Relaxed structures from a DFT study of the reaction PH3(g) → PH2* + H* (dissociative adsorption) at two neighbouring atoms of a step's edge (bare Si and bare Si) on otherwise H-covered Si(001)-2×1 with unrebonded SB steps

They can include metastable forms and reference structures, such as a clean host or a free molecule. Learned potentials proposed many of the starting structures, and made any amorphous part.

A slab (H101PSi204), relaxed in r2SCAN+rVV10 with the first 128 atoms held:
306
Lattice="15.3748 0 0 0 30.7495 0 0 0 25" pbc="T T F"
H 1.922 0.789 6
H 5.766 0.789 6
H 9.609 0.789 6
H 13.453 0.789 6
H 1.922 3.055 6
H 5.766 3.055 6
H 9.609 3.055 6
H 13.453 3.055 6
H 1.922 4.633 6
H 5.766 4.633 6
H 9.609 4.633 6
H 13.453 4.633 6
H 1.922 6.899 6
H 5.766 6.899 6
H 9.609 6.899 6
H 13.453 6.899 6
H 1.922 8.476 6
H 5.766 8.476 6
H 9.609 8.476 6
H 13.453 8.476 6
H 1.922 10.742 6
H 5.766 10.742 6
H 9.609 10.742 6
H 13.453 10.742 6
H 1.922 12.32 6
H 5.766 12.32 6
H 9.609 12.32 6
H 13.453 12.32 6
H 1.922 14.586 6
H 5.766 14.586 6
H 9.609 14.586 6
H 13.453 14.586 6
H 1.922 16.164 6
H 5.766 16.164 6
H 9.609 16.164 6
H 13.453 16.164 6
H 1.922 18.43 6
H 5.766 18.43 6
H 9.609 18.43 6
H 13.453 18.43 6
H 1.922 20.007 6
H 5.766 20.007 6
H 9.609 20.007 6
H 13.453 20.007 6
H 1.922 22.273 6
H 5.766 22.273 6
H 9.609 22.273 6
H 13.453 22.273 6
H 1.922 23.851 6
H 5.766 23.851 6
H 9.609 23.851 6
H 13.453 23.851 6
H 1.922 26.117 6
H 5.766 26.117 6
H 9.609 26.117 6
H 13.453 26.117 6
H 1.922 27.695 6
H 5.766 27.695 6
H 9.609 27.695 6
H 13.453 27.695 6
H 1.922 29.961 6
H 5.766 29.961 6
H 9.609 29.961 6
H 13.453 29.961 6
Si 1.922 1.922 6.968
Si 5.766 1.922 6.968
Si 9.609 1.922 6.968
Si 13.453 1.922 6.968
Si 1.922 5.766 6.968
Si 5.766 5.766 6.968
Si 9.609 5.766 6.968
Si 13.453 5.766 6.968
Si 1.922 9.609 6.968
Si 5.766 9.609 6.968
Si 9.609 9.609 6.968
Si 13.453 9.609 6.968
Si 1.922 13.453 6.968
Si 5.766 13.453 6.968
Si 9.609 13.453 6.968
Si 13.453 13.453 6.968
Si 1.922 17.297 6.968
Si 5.766 17.297 6.968
Si 9.609 17.297 6.968
Si 13.453 17.297 6.968
Si 1.922 21.14 6.968
Si 5.766 21.14 6.968
Si 9.609 21.14 6.968
Si 13.453 21.14 6.968
Si 1.922 24.984 6.968
Si 5.766 24.984 6.968
Si 9.609 24.984 6.968
Si 13.453 24.984 6.968
Si 1.922 28.828 6.968
Si 5.766 28.828 6.968
Si 9.609 28.828 6.968
Si 13.453 28.828 6.968
Si 0 1.922 8.327
Si 3.844 1.922 8.327
Si 7.687 1.922 8.327
Si 11.531 1.922 8.327
Si 0 5.766 8.327
Si 3.844 5.766 8.327
Si 7.687 5.766 8.327
Si 11.531 5.766 8.327
Si 0 9.609 8.327
Si 3.844 9.609 8.327
Si 7.687 9.609 8.327
Si 11.531 9.609 8.327
Si 0 13.453 8.327
Si 3.844 13.453 8.327
Si 7.687 13.453 8.327
Si 11.531 13.453 8.327
Si 0 17.297 8.327
Si 3.844 17.297 8.327
Si 7.687 17.297 8.327
Si 11.531 17.297 8.327
Si 0 21.14 8.327
Si 3.844 21.14 8.327
Si 7.687 21.14 8.327
Si 11.531 21.14 8.327
Si 0 24.984 8.327
Si 3.844 24.984 8.327
Si 7.687 24.984 8.327
Si 11.531 24.984 8.327
Si 0 28.828 8.327
Si 3.844 28.828 8.327
Si 7.687 28.828 8.327
Si 11.531 28.828 8.327
Si 0.001 0.001 9.624
Si 3.844 0.001 9.624
Si 7.687 0.001 9.624
Si 11.531 0.001 9.624
Si 0.009 7.685 9.621
Si 3.85 7.686 9.625
Si 7.686 7.686 9.623
Si 11.532 7.685 9.623
Si 0.007 3.841 9.741
Si 3.845 3.843 9.744
Si 7.685 3.841 9.74
Si 11.531 3.842 9.742
Si 3.874 11.516 9.721
Si 7.67 11.511 9.723
Si 11.536 11.517 9.717
Si 15.365 11.513 9.716
Si 3.874 15.369 9.693
Si 7.654 15.375 9.685
Si 11.542 15.37 9.687
Si 15.355 15.368 9.692
Si 3.877 19.219 9.681
Si 7.648 19.221 9.678
Si 11.563 19.219 9.681
Si 15.342 19.219 9.681
Si 3.863 23.066 9.686
Si 7.665 23.066 9.685
Si 11.55 23.066 9.686
Si 15.354 23.065 9.686
Si 3.86 26.923 9.714
Si 7.669 26.924 9.713
Si 11.548 26.924 9.714
Si 15.358 26.923 9.714
Si 1.922 0.019 10.932
Si 5.766 0.006 10.932
Si 9.609 0.019 10.932
Si 13.453 0.002 10.932
Si 1.928 7.666 10.933
Si 5.77 7.686 10.939
Si 9.609 7.663 10.93
Si 13.46 7.665 10.922
Si 9.603 19.229 10.946
Si 1.926 15.325 10.995
Si 9.597 15.333 10.985
Si 1.922 19.217 10.953
Si 1.921 23.108 10.994
Si 9.607 23.114 10.993
Si 9.605 3.832 11.142
Si 13.46 3.828 11.139
Si 1.93 11.445 11.054
Si 9.609 11.469 11.073
Si 13.448 11.497 11.13
Si 5.77 15.358 11.124
Si 13.443 15.383 11.105
Si 5.763 19.218 11.123
Si 13.453 19.22 11.121
Si 5.764 23.052 11.099
Si 13.452 23.051 11.099
Si 5.765 26.919 11.139
Si 13.453 26.917 11.139
Si 1.922 26.992 11.052
Si 9.608 26.995 11.05
Si 1.925 3.84 11.152
Si 5.766 3.842 11.151
Si 5.774 11.544 11.163
Si 1.943 13.383 12.34
Si 1.925 17.285 12.268
Si 9.59 17.299 12.254
Si 1.921 21.149 12.268
Si 9.604 21.157 12.266
Si 1.921 25.054 12.334
Si 9.607 25.058 12.332
Si 1.923 1.829 12.416
Si 5.766 1.825 12.411
Si 9.609 1.828 12.415
Si 13.455 1.819 12.41
Si 9.598 5.84 12.4
Si 13.47 5.84 12.394
Si 1.93 5.853 12.415
Si 5.769 5.86 12.41
Si 1.932 9.487 12.4
Si 5.775 9.513 12.411
Si 9.606 9.486 12.4
Si 13.466 9.482 12.4
Si 9.444 13.416 12.354
Si 1.922 28.948 12.399
Si 5.765 28.934 12.407
Si 9.609 28.948 12.399
Si 13.453 28.932 12.408
Si 13.479 13.451 12.496
Si 5.769 17.292 12.513
Si 13.457 17.299 12.523
Si 5.764 21.143 12.518
Si 13.451 21.143 12.523
Si 5.763 24.957 12.494
Si 13.452 24.955 12.495
Si 5.867 13.478 12.566
Si 0.001 1.207 13.629
Si 3.845 1.209 13.629
Si 7.686 1.209 13.628
Si 11.532 1.21 13.627
Si 11.536 6.414 13.595
Si 0.005 6.465 13.625
Si 3.85 6.476 13.63
Si 7.69 6.47 13.63
Si 11.542 8.808 13.579
Si 0.011 8.876 13.621
Si 3.854 8.888 13.626
Si 7.69 8.884 13.632
Si 11.396 13.66 13.623
Si 0.001 29.546 13.624
Si 3.844 29.547 13.623
Si 7.688 29.547 13.624
Si 11.531 29.548 13.623
Si 11.412 17.362 13.735
Si 0.092 13.478 13.785
Si 3.813 13.475 13.76
Si 0.114 17.298 13.762
Si 3.739 17.297 13.757
Si 7.792 17.288 13.762
Si 0.11 21.139 13.761
Si 3.733 21.139 13.76
Si 7.794 21.145 13.76
Si 11.415 21.162 13.758
Si 0.07 24.957 13.768
Si 3.772 24.957 13.768
Si 7.755 24.964 13.766
Si 11.458 24.97 13.766
Si 7.772 13.215 13.989
H 3.753 12.269 14.648
H 0.086 26.174 14.64
H 3.754 26.174 14.64
H 7.771 26.184 14.634
H 11.443 26.194 14.628
H 0.097 12.26 14.657
Si 8.341 15.321 14.934
H 3.847 1.738 15.025
H 7.685 1.739 15.025
H 11.536 1.74 15.023
H 15.371 1.738 15.025
H 3.85 5.945 15.025
H 7.694 5.929 15.022
H 11.541 5.917 15.003
H 15.37 5.936 15.022
H 11.569 9.249 15.008
H 0 9.408 15.018
H 3.837 9.413 15.024
H 7.714 9.405 15.032
H 10.125 11.042 14.986
Si 0.731 15.394 15.001
Si 3.144 15.379 14.987
Si 10.749 15.487 14.957
Si 0.721 19.219 14.98
Si 3.128 19.216 14.976
Si 8.391 19.218 14.973
Si 10.796 19.254 14.98
Si 0.716 23.049 14.995
Si 3.127 23.049 14.995
Si 8.399 23.057 14.994
Si 10.81 23.068 14.995
H 0.009 29.017 15.019
H 3.836 29.018 15.019
H 7.695 29.019 15.019
H 11.523 29.021 15.02
P 10.995 12.106 15.271
H 12.134 11.488 15.826
H 11.365 15.364 16.316
H 10.406 12.69 16.405
H 0.191 15.407 16.393
H 3.668 15.41 16.385
H 7.907 15.46 16.361
H 0.182 19.218 16.372
H 3.662 19.219 16.371
H 7.862 19.23 16.369
H 11.347 19.231 16.367
H 0.179 23.032 16.388
H 3.662 23.032 16.388
H 7.864 23.041 16.387
H 11.348 23.043 16.388

A slab (H101PSi204), relaxed in r2SCAN+rVV10 with the first 128 atoms held:
306
Lattice="15.3748 0 0 0 30.7495 0 0 0 25" pbc="T T F"
H 1.922 0.789 6
H 5.766 0.789 6
H 9.609 0.789 6
H 13.453 0.789 6
H 1.922 3.055 6
H 5.766 3.055 6
H 9.609 3.055 6
H 13.453 3.055 6
H 1.922 4.633 6
H 5.766 4.633 6
H 9.609 4.633 6
H 13.453 4.633 6
H 1.922 6.899 6
H 5.766 6.899 6
H 9.609 6.899 6
H 13.453 6.899 6
H 1.922 8.476 6
H 5.766 8.476 6
H 9.609 8.476 6
H 13.453 8.476 6
H 1.922 10.742 6
H 5.766 10.742 6
H 9.609 10.742 6
H 13.453 10.742 6
H 1.922 12.32 6
H 5.766 12.32 6
H 9.609 12.32 6
H 13.453 12.32 6
H 1.922 14.586 6
H 5.766 14.586 6
H 9.609 14.586 6
H 13.453 14.586 6
H 1.922 16.164 6
H 5.766 16.164 6
H 9.609 16.164 6
H 13.453 16.164 6
H 1.922 18.43 6
H 5.766 18.43 6
H 9.609 18.43 6
H 13.453 18.43 6
H 1.922 20.007 6
H 5.766 20.007 6
H 9.609 20.007 6
H 13.453 20.007 6
H 1.922 22.273 6
H 5.766 22.273 6
H 9.609 22.273 6
H 13.453 22.273 6
H 1.922 23.851 6
H 5.766 23.851 6
H 9.609 23.851 6
H 13.453 23.851 6
H 1.922 26.117 6
H 5.766 26.117 6
H 9.609 26.117 6
H 13.453 26.117 6
H 1.922 27.695 6
H 5.766 27.695 6
H 9.609 27.695 6
H 13.453 27.695 6
H 1.922 29.961 6
H 5.766 29.961 6
H 9.609 29.961 6
H 13.453 29.961 6
Si 1.922 1.922 6.968
Si 5.766 1.922 6.968
Si 9.609 1.922 6.968
Si 13.453 1.922 6.968
Si 1.922 5.766 6.968
Si 5.766 5.766 6.968
Si 9.609 5.766 6.968
Si 13.453 5.766 6.968
Si 1.922 9.609 6.968
Si 5.766 9.609 6.968
Si 9.609 9.609 6.968
Si 13.453 9.609 6.968
Si 1.922 13.453 6.968
Si 5.766 13.453 6.968
Si 9.609 13.453 6.968
Si 13.453 13.453 6.968
Si 1.922 17.297 6.968
Si 5.766 17.297 6.968
Si 9.609 17.297 6.968
Si 13.453 17.297 6.968
Si 1.922 21.14 6.968
Si 5.766 21.14 6.968
Si 9.609 21.14 6.968
Si 13.453 21.14 6.968
Si 1.922 24.984 6.968
Si 5.766 24.984 6.968
Si 9.609 24.984 6.968
Si 13.453 24.984 6.968
Si 1.922 28.828 6.968
Si 5.766 28.828 6.968
Si 9.609 28.828 6.968
Si 13.453 28.828 6.968
Si 0 1.922 8.327
Si 3.844 1.922 8.327
Si 7.687 1.922 8.327
Si 11.531 1.922 8.327
Si 0 5.766 8.327
Si 3.844 5.766 8.327
Si 7.687 5.766 8.327
Si 11.531 5.766 8.327
Si 0 9.609 8.327
Si 3.844 9.609 8.327
Si 7.687 9.609 8.327
Si 11.531 9.609 8.327
Si 0 13.453 8.327
Si 3.844 13.453 8.327
Si 7.687 13.453 8.327
Si 11.531 13.453 8.327
Si 0 17.297 8.327
Si 3.844 17.297 8.327
Si 7.687 17.297 8.327
Si 11.531 17.297 8.327
Si 0 21.14 8.327
Si 3.844 21.14 8.327
Si 7.687 21.14 8.327
Si 11.531 21.14 8.327
Si 0 24.984 8.327
Si 3.844 24.984 8.327
Si 7.687 24.984 8.327
Si 11.531 24.984 8.327
Si 0 28.828 8.327
Si 3.844 28.828 8.327
Si 7.687 28.828 8.327
Si 11.531 28.828 8.327
Si 0 0.002 9.624
Si 3.843 0.001 9.624
Si 7.687 0.001 9.624
Si 11.531 0.001 9.624
Si 3.835 7.685 9.621
Si 7.687 7.685 9.623
Si 11.532 7.686 9.624
Si 15.369 7.686 9.625
Si -0.001 3.843 9.744
Si 3.837 3.841 9.741
Si 7.687 3.842 9.742
Si 11.534 3.841 9.741
Si 3.853 11.513 9.716
Si 7.683 11.517 9.717
Si 11.549 11.511 9.722
Si 15.344 11.516 9.721
Si 3.863 15.368 9.692
Si 7.676 15.37 9.687
Si 11.564 15.375 9.685
Si 15.344 15.369 9.693
Si 3.876 19.219 9.681
Si 7.656 19.219 9.681
Si 11.571 19.221 9.678
Si 15.341 19.219 9.681
Si 3.864 23.065 9.686
Si 7.669 23.066 9.686
Si 11.553 23.066 9.685
Si 15.356 23.066 9.686
Si 3.861 26.923 9.714
Si 7.671 26.924 9.714
Si 11.549 26.924 9.713
Si 15.358 26.923 9.714
Si 1.921 0.019 10.932
Si 5.765 0.002 10.932
Si 9.609 0.018 10.932
Si 13.453 0.006 10.932
Si 1.916 7.666 10.933
Si 5.759 7.665 10.922
Si 9.609 7.664 10.931
Si 13.449 7.686 10.939
Si 9.615 19.229 10.946
Si 1.917 15.325 10.994
Si 9.621 15.332 10.985
Si 1.922 19.217 10.953
Si 1.923 23.108 10.994
Si 9.612 23.114 10.992
Si 5.759 3.828 11.139
Si 9.613 3.832 11.143
Si 1.914 11.445 11.054
Si 5.77 11.497 11.129
Si 9.61 11.468 11.072
Si 5.776 15.383 11.105
Si 13.449 15.357 11.124
Si 5.765 19.22 11.121
Si 13.456 19.217 11.124
Si 5.767 23.051 11.099
Si 13.455 23.052 11.099
Si 5.765 26.917 11.139
Si 13.454 26.919 11.139
Si 1.922 26.992 11.052
Si 9.61 26.995 11.05
Si 1.919 3.841 11.153
Si 13.453 3.842 11.151
Si 13.445 11.544 11.164
Si 1.9 13.382 12.339
Si 1.919 17.285 12.268
Si 9.629 17.299 12.254
Si 1.923 21.149 12.268
Si 9.615 21.157 12.266
Si 1.923 25.053 12.334
Si 9.612 25.058 12.332
Si 1.921 1.829 12.416
Si 5.764 1.819 12.41
Si 9.61 1.828 12.415
Si 13.453 1.825 12.411
Si 5.748 5.84 12.394
Si 9.621 5.84 12.4
Si 1.914 5.853 12.415
Si 13.45 5.86 12.41
Si 1.912 9.488 12.4
Si 5.752 9.483 12.399
Si 9.612 9.487 12.401
Si 13.444 9.513 12.411
Si 9.776 13.414 12.353
Si 1.921 28.948 12.399
Si 5.765 28.932 12.408
Si 9.61 28.948 12.399
Si 13.453 28.934 12.407
Si 5.74 13.45 12.496
Si 5.762 17.299 12.522
Si 13.449 17.292 12.513
Si 5.767 21.143 12.523
Si 13.455 21.143 12.518
Si 5.767 24.956 12.496
Si 13.455 24.957 12.494
Si 13.35 13.478 12.568
Si -0.002 1.209 13.629
Si 3.843 1.208 13.629
Si 7.686 1.209 13.627
Si 11.532 1.209 13.628
Si 7.682 6.415 13.596
Si 3.839 6.466 13.625
Si 11.529 6.47 13.63
Si 15.368 6.477 13.63
Si 7.677 8.81 13.579
Si 3.833 8.877 13.621
Si 11.528 8.884 13.632
Si 15.365 8.889 13.626
Si 7.823 13.659 13.621
Si 0 29.547 13.624
Si 3.843 29.546 13.624
Si 7.688 29.547 13.623
Si 11.531 29.547 13.624
Si 7.807 17.363 13.734
Si 0.03 13.474 13.76
Si 3.752 13.478 13.783
Si 0.105 17.296 13.757
Si 3.729 17.298 13.762
Si 11.426 17.288 13.762
Si 0.111 21.139 13.76
Si 3.734 21.139 13.761
Si 11.425 21.145 13.76
Si 7.803 21.162 13.758
Si 0.072 24.957 13.768
Si 3.774 24.957 13.768
Si 7.761 24.97 13.766
Si 11.463 24.964 13.766
Si 11.445 13.211 13.992
H 0.09 12.268 14.647
H 0.09 26.175 14.64
H 3.757 26.174 14.64
H 7.775 26.195 14.628
H 11.447 26.185 14.633
H 3.746 12.259 14.655
Si 10.877 15.32 14.933
H 3.848 1.738 15.025
H 7.683 1.74 15.023
H 11.533 1.739 15.025
H 15.371 1.738 15.025
H 3.849 5.938 15.022
H 7.677 5.918 15.004
H 11.524 5.929 15.022
H 15.369 5.945 15.025
H 7.65 9.252 15.008
H 0.007 9.414 15.023
H 3.845 9.408 15.017
H 11.505 9.404 15.032
H 9.089 11.048 14.998
Si 0.7 15.379 14.987
Si 3.113 15.393 15
Si 8.469 15.487 14.955
Si 0.716 19.216 14.976
Si 3.123 19.219 14.979
Si 10.828 19.218 14.972
Si 8.423 19.254 14.98
Si 0.717 23.049 14.995
Si 3.128 23.049 14.996
Si 8.409 23.068 14.996
Si 10.82 23.057 14.994
H 0.008 29.018 15.019
H 3.835 29.017 15.02
H 7.696 29.02 15.02
H 11.523 29.019 15.019
P 8.219 12.113 15.279
H 7.079 11.496 15.834
H 7.852 15.362 16.313
H 8.806 12.701 16.412
H 0.177 15.409 16.385
H 3.655 15.404 16.392
H 11.31 15.457 16.36
H 0.181 19.219 16.37
H 3.662 19.217 16.372
H 7.872 19.231 16.367
H 11.357 19.23 16.368
H 0.182 23.032 16.388
H 3.664 23.032 16.389
H 7.871 23.042 16.388
H 11.355 23.04 16.387

A slab (H101PSi204, net moment 2 μB), relaxed in r2SCAN+rVV10 with the first 128 atoms held:
306
Lattice="15.3748 0 0 0 30.7495 0 0 0 25" pbc="T T F"
H 1.922 0.789 6
H 5.766 0.789 6
H 9.609 0.789 6
H 13.453 0.789 6
H 1.922 3.055 6
H 5.766 3.055 6
H 9.609 3.055 6
H 13.453 3.055 6
H 1.922 4.633 6
H 5.766 4.633 6
H 9.609 4.633 6
H 13.453 4.633 6
H 1.922 6.899 6
H 5.766 6.899 6
H 9.609 6.899 6
H 13.453 6.899 6
H 1.922 8.476 6
H 5.766 8.476 6
H 9.609 8.476 6
H 13.453 8.476 6
H 1.922 10.742 6
H 5.766 10.742 6
H 9.609 10.742 6
H 13.453 10.742 6
H 1.922 12.32 6
H 5.766 12.32 6
H 9.609 12.32 6
H 13.453 12.32 6
H 1.922 14.586 6
H 5.766 14.586 6
H 9.609 14.586 6
H 13.453 14.586 6
H 1.922 16.164 6
H 5.766 16.164 6
H 9.609 16.164 6
H 13.453 16.164 6
H 1.922 18.43 6
H 5.766 18.43 6
H 9.609 18.43 6
H 13.453 18.43 6
H 1.922 20.007 6
H 5.766 20.007 6
H 9.609 20.007 6
H 13.453 20.007 6
H 1.922 22.273 6
H 5.766 22.273 6
H 9.609 22.273 6
H 13.453 22.273 6
H 1.922 23.851 6
H 5.766 23.851 6
H 9.609 23.851 6
H 13.453 23.851 6
H 1.922 26.117 6
H 5.766 26.117 6
H 9.609 26.117 6
H 13.453 26.117 6
H 1.922 27.695 6
H 5.766 27.695 6
H 9.609 27.695 6
H 13.453 27.695 6
H 1.922 29.961 6
H 5.766 29.961 6
H 9.609 29.961 6
H 13.453 29.961 6
Si 1.922 1.922 6.968
Si 5.766 1.922 6.968
Si 9.609 1.922 6.968
Si 13.453 1.922 6.968
Si 1.922 5.766 6.968
Si 5.766 5.766 6.968
Si 9.609 5.766 6.968
Si 13.453 5.766 6.968
Si 1.922 9.609 6.968
Si 5.766 9.609 6.968
Si 9.609 9.609 6.968
Si 13.453 9.609 6.968
Si 1.922 13.453 6.968
Si 5.766 13.453 6.968
Si 9.609 13.453 6.968
Si 13.453 13.453 6.968
Si 1.922 17.297 6.968
Si 5.766 17.297 6.968
Si 9.609 17.297 6.968
Si 13.453 17.297 6.968
Si 1.922 21.14 6.968
Si 5.766 21.14 6.968
Si 9.609 21.14 6.968
Si 13.453 21.14 6.968
Si 1.922 24.984 6.968
Si 5.766 24.984 6.968
Si 9.609 24.984 6.968
Si 13.453 24.984 6.968
Si 1.922 28.828 6.968
Si 5.766 28.828 6.968
Si 9.609 28.828 6.968
Si 13.453 28.828 6.968
Si 0 1.922 8.327
Si 3.844 1.922 8.327
Si 7.687 1.922 8.327
Si 11.531 1.922 8.327
Si 0 5.766 8.327
Si 3.844 5.766 8.327
Si 7.687 5.766 8.327
Si 11.531 5.766 8.327
Si 0 9.609 8.327
Si 3.844 9.609 8.327
Si 7.687 9.609 8.327
Si 11.531 9.609 8.327
Si 0 13.453 8.327
Si 3.844 13.453 8.327
Si 7.687 13.453 8.327
Si 11.531 13.453 8.327
Si 0 17.297 8.327
Si 3.844 17.297 8.327
Si 7.687 17.297 8.327
Si 11.531 17.297 8.327
Si 0 21.14 8.327
Si 3.844 21.14 8.327
Si 7.687 21.14 8.327
Si 11.531 21.14 8.327
Si 0 24.984 8.327
Si 3.844 24.984 8.327
Si 7.687 24.984 8.327
Si 11.531 24.984 8.327
Si 0 28.828 8.327
Si 3.844 28.828 8.327
Si 7.687 28.828 8.327
Si 11.531 28.828 8.327
Si 0 0.002 9.624
Si 3.844 0.002 9.624
Si 7.688 0.002 9.624
Si 11.531 0.002 9.624
Si 0.001 7.686 9.624
Si 3.845 7.686 9.625
Si 7.688 7.685 9.624
Si 11.533 7.685 9.623
Si 0.001 3.844 9.746
Si 3.843 3.844 9.746
Si 7.689 3.844 9.746
Si 11.531 3.844 9.745
Si 3.861 11.514 9.715
Si 7.671 11.514 9.714
Si 11.547 11.514 9.714
Si 15.358 11.514 9.714
Si 3.862 15.373 9.684
Si 7.663 15.37 9.687
Si 11.551 15.37 9.688
Si 15.353 15.373 9.683
Si 3.878 19.218 9.683
Si 7.653 19.217 9.684
Si 11.565 19.217 9.683
Si 15.341 19.218 9.683
Si 3.864 23.065 9.686
Si 7.667 23.065 9.686
Si 11.552 23.065 9.686
Si 15.355 23.065 9.686
Si 3.861 26.923 9.714
Si 7.67 26.923 9.714
Si 11.548 26.923 9.714
Si 15.358 26.923 9.714
Si 1.922 0.021 10.932
Si 5.766 0.006 10.932
Si 9.609 0.02 10.932
Si 13.453 0.006 10.932
Si 1.923 7.668 10.933
Si 5.767 7.68 10.934
Si 9.611 7.663 10.93
Si 13.454 7.68 10.932
Si 1.919 15.334 10.987
Si 9.606 15.322 10.993
Si 1.923 19.218 10.955
Si 9.61 19.214 10.956
Si 1.922 23.109 10.995
Si 9.609 23.108 10.994
Si 1.922 11.447 11.052
Si 9.609 11.442 11.051
Si 5.767 11.517 11.139
Si 13.452 11.516 11.139
Si 5.761 15.383 11.102
Si 13.453 15.385 11.1
Si 5.766 19.215 11.127
Si 13.453 19.216 11.126
Si 5.765 23.05 11.1
Si 13.453 23.051 11.1
Si 5.765 26.918 11.14
Si 13.453 26.919 11.14
Si 1.922 26.994 11.052
Si 9.609 26.993 11.052
Si 1.922 3.844 11.154
Si 5.766 3.843 11.151
Si 9.61 3.843 11.154
Si 13.453 3.844 11.152
Si 1.916 13.393 12.323
Si 1.922 17.286 12.27
Si 9.609 17.278 12.271
Si 9.61 21.149 12.267
Si 1.922 21.15 12.268
Si 1.922 25.054 12.335
Si 9.61 25.054 12.333
Si 1.922 1.831 12.416
Si 5.766 1.825 12.411
Si 9.61 1.83 12.416
Si 13.453 1.825 12.411
Si 1.923 5.857 12.416
Si 5.766 5.861 12.413
Si 9.612 5.855 12.417
Si 13.454 5.863 12.412
Si 1.922 9.491 12.4
Si 5.768 9.503 12.409
Si 9.614 9.486 12.39
Si 13.455 9.502 12.406
Si 9.599 13.367 12.351
Si 1.922 28.949 12.399
Si 5.766 28.934 12.407
Si 9.609 28.948 12.399
Si 13.453 28.934 12.407
Si 5.761 13.474 12.501
Si 13.454 13.473 12.5
Si 5.766 17.29 12.527
Si 13.453 17.291 12.525
Si 5.766 21.141 12.522
Si 13.453 21.142 12.522
Si 5.766 24.955 12.496
Si 13.454 24.955 12.495
Si -0.001 1.21 13.628
Si 3.845 1.21 13.628
Si 7.687 1.209 13.628
Si 11.532 1.209 13.629
Si 0 6.478 13.629
Si 3.845 6.477 13.63
Si 7.689 6.477 13.628
Si 11.533 6.481 13.63
Si 0.002 8.889 13.624
Si 3.844 8.889 13.624
Si 7.696 8.889 13.617
Si 11.531 8.894 13.622
Si 0.001 29.548 13.624
Si 3.843 29.548 13.624
Si 7.688 29.547 13.624
Si 11.531 29.547 13.624
Si 11.457 13.529 13.738
Si 0.073 13.48 13.768
Si 3.761 13.479 13.765
Si 7.746 13.519 13.764
Si 0.111 17.296 13.763
Si 3.733 17.292 13.765
Si 7.8 17.303 13.765
Si 11.42 17.301 13.762
Si 0.111 21.138 13.762
Si 3.733 21.136 13.762
Si 7.799 21.144 13.76
Si 11.421 21.143 13.76
Si 0.071 24.956 13.769
Si 3.773 24.955 13.769
Si 7.759 24.96 13.767
Si 11.46 24.959 13.767
H 3.683 12.243 14.61
H 0.101 12.26 14.635
H 0.088 26.173 14.64
H 3.757 26.171 14.641
H 7.776 26.18 14.636
H 11.443 26.178 14.637
H 3.847 1.738 15.025
H 7.684 1.738 15.025
H 11.535 1.737 15.025
H 15.371 1.738 15.025
H 3.846 5.949 15.027
H 15.373 5.949 15.026
H 7.686 5.955 15.027
H 11.536 5.953 15.027
H 0.008 9.419 15.019
H 3.836 9.42 15.02
H 7.721 9.415 15.015
H 11.519 9.432 15.015
Si 0.715 15.386 14.999
Si 3.126 15.381 15.003
Si 8.406 15.391 15.004
Si 10.811 15.39 15.005
Si 0.718 19.218 14.98
Si 3.125 19.215 14.98
Si 8.407 19.226 14.98
Si 10.813 19.224 14.98
Si 0.717 23.049 14.996
Si 3.128 23.047 14.996
Si 8.404 23.054 14.996
Si 10.815 23.053 14.996
H 0.008 29.018 15.019
H 3.836 29.018 15.019
H 7.695 29.018 15.019
H 11.524 29.018 15.019
H 5.909 11.063 15.57
P 6.193 12.296 16.203
H 0.177 15.403 16.391
H 3.664 15.396 16.395
H 7.863 15.408 16.395
H 11.356 15.417 16.394
H 0.182 19.218 16.373
H 3.661 19.217 16.374
H 7.869 19.225 16.373
H 11.351 19.223 16.372
H 0.181 23.031 16.389
H 3.664 23.03 16.389
H 7.868 23.033 16.388
H 11.352 23.033 16.388
H 7.291 11.79 16.944
H 5.246 12.095 17.248
